Relaxed point defects in InAl2ScO6 (R3)

Each is one defect in a periodic cell, named by the atoms that it adds and removes. Nearby atoms may have rearranged, and its site needn't be the most stable one. Unless it was free, the lattice is the bulk crystal's, which may come from another functional.

One interstitial H atom (Al14HIn7O42Sc7, net moment 1 μB), relaxed in r2SCAN with the lattice free:
71
Lattice="5.1207 5.9184 4.4181 7.6843 -1.4669 -4.4387 -2.5432 7.3882 -4.425" pbc="T T T"
Al 5.2 6.002 -7.12
O 4.064 4.62 -5.892
O 6.721 9.142 -5.86
O 7.125 2.926 -5.841
O 1.532 5.697 -5.801
O 6.624 5.715 -5.84
O 4.563 7.318 -5.812
Al 7.672 4.453 -4.904
Al 5.118 8.885 -4.903
Al 2.474 4.408 -4.781
In 7.659 1.495 -4.162
In -0.017 5.928 -4.151
In 7.647 10.348 -4.168
In 5.139 5.973 -4.104
O 6.161 -1.032 -3.607
O 5.626 1.464 -3.617
O 3.486 3.272 -3.57
O 8.634 3.275 -3.611
O 1.06 4.211 -3.551
O 6.159 4.21 -3.621
O 3.107 5.828 -3.587
O 8.202 5.839 -3.608
O 0.96 7.701 -3.584
O 6.109 7.742 -3.593
O 8.836 8.511 -3.619
O 3.617 8.587 -3.622
O 5.531 10.291 -3.619
Al 5.103 2.974 -2.65
Al 2.563 7.383 -2.65
Al 7.697 7.394 -2.646
H 8.551 10.492 -2.283
Sc 10.303 8.771 -2.052
Sc 5.116 0.011 -2.011
Sc 7.684 4.433 -2.013
Sc 0.034 8.888 -1.988
Sc 5.11 8.889 -2.017
Sc 2.563 4.443 -1.936
O 1.966 -0.034 -1.4
O 4.161 1.746 -1.41
O 1.531 2.744 -1.398
O 6.632 2.736 -1.445
O 4.549 4.395 -1.404
O 9.67 4.407 -1.427
O 1.599 6.191 -1.407
O 6.729 6.168 -1.423
O 11.849 6.214 -1.44
O 4.098 7.17 -1.425
O 9.204 7.16 -1.404
O 2.016 8.823 -1.427
O 7.081 8.816 -1.372
O 4.165 10.63 -1.392
O 1.536 11.6 -1.426
Al 2.567 1.488 -0.465
Al 5.124 5.925 -0.468
Al 10.259 5.915 -0.468
Al 2.553 10.355 -0.474
In 5.138 2.961 0.268
In 2.549 7.412 0.262
In 7.691 7.377 0.268
O 1.106 1.276 0.836
O 3.109 2.906 0.831
O 6.057 4.767 0.833
O 3.612 5.685 0.82
O 8.756 5.655 0.837
O 5.667 7.325 0.833
O 3.579 9.171 0.816
O 3.083 11.779 0.857
Al 2.558 4.442 1.78
Al 7.661 4.44 1.782
Al 5.157 8.858 1.783
Sc 5.101 5.914 2.419
